Sr2PtCu3 (R-3m)

Sr2PtCu3 was built from Sr2PtPd3 (R-3m; itself a constructed crystal) by replacing Pd by Cu.

How was it computed?
We optimised the atoms and lattice with plane-wave r2SCAN, keeping the symmetry. For comparison we relaxed it with the hybrid HSE06.

Computing times, on virtual CPUs of a shared AMD EPYC server
Method | k-points | One run
r2SCAN | 9×9×9 | 51 s on 1 CPU
r2SCAN+SOC | 9×9×9 | 62 s on 2 CPUs
HSE06 | 7×7×7 | 44 s on 6 CPUs
One run is the wall time to compute the 6-atom cell from scratch, at fixed geometry with those k-points, plus any analysis of its bands, orbitals and charges, which differs between methods.

The plasma energy is the unscreened one, from the bands' slopes on the Fermi surface, which was sampled on a fine grid of its own, and not on the k-mesh. It is not the plasmon's energy, which is shifted by transitions between bands. Among metals that have been measured, Drude fits to optical data mostly come within 10% of such values for simple and noble metals. They are up to about 40% lower for transition metals and their compounds, and lower still for strongly correlated ones. The mean over directions is a root mean square. Spin-orbit coupling can matter with Pt: in tests on metals with 5d elements, it lowered the plasma energy by 5% typically and 17% at most. The resistivity is only the part that phonons cause in a perfect, ordered crystal, by the Boltzmann equation with harmonic phonons and no thermal expansion. In tests, half of 74 compounds measured 1.1 to 2 times r2SCAN's value, or 1.2 to 2.1 times PBEsol's, in part from their defects. A quarter measured more, carbides often several times as much, and a few about a third less than was computed. Spin-orbit coupling is left out, and can matter with Pt: in tests with Ta, W, Re, Ir and Pt, leaving it out put the resistivity 4 to 36% low. The mean over directions is the inverse of the mean conductivity, and is near a polycrystal's value. HSE06 tends to make a metal's bands too wide and its moments too large, so a GGA is often nearer to measurement.

Where are the atoms?
The crystal is trigonal (R-3m). Its primitive cell in POSCAR format:
Sr2PtCu3
1.0
2.7341 1.5785 4.4236
-2.7341 1.5785 4.4236
0 -3.157 4.4236
Sr Cu Pt
2 3 1
Direct
0.3731 0.3731 0.3731
0.6269 0.6269 0.6269
0 0 0.5
0.5 0 0
0 0.5 0
0 0 0

What is known of its stability?
At 0 K, r2SCAN finds no imaginary vibration in a supercell of 48 atoms.

What does the calculation predict?
Property | r2SCAN | HSE06
Formation energy (eV/atom) | −0.237 | −0.246
Volume per atom (Å³) | 19.09 | 19.85
Resistivity from phonons at 300 K (mean over directions), in μΩ cm | 51.8 | n/a
Drude plasma energy (mean over directions), in eV | 3.14 | n/a

It has no band gap in r2SCAN. It has none in HSE06 either.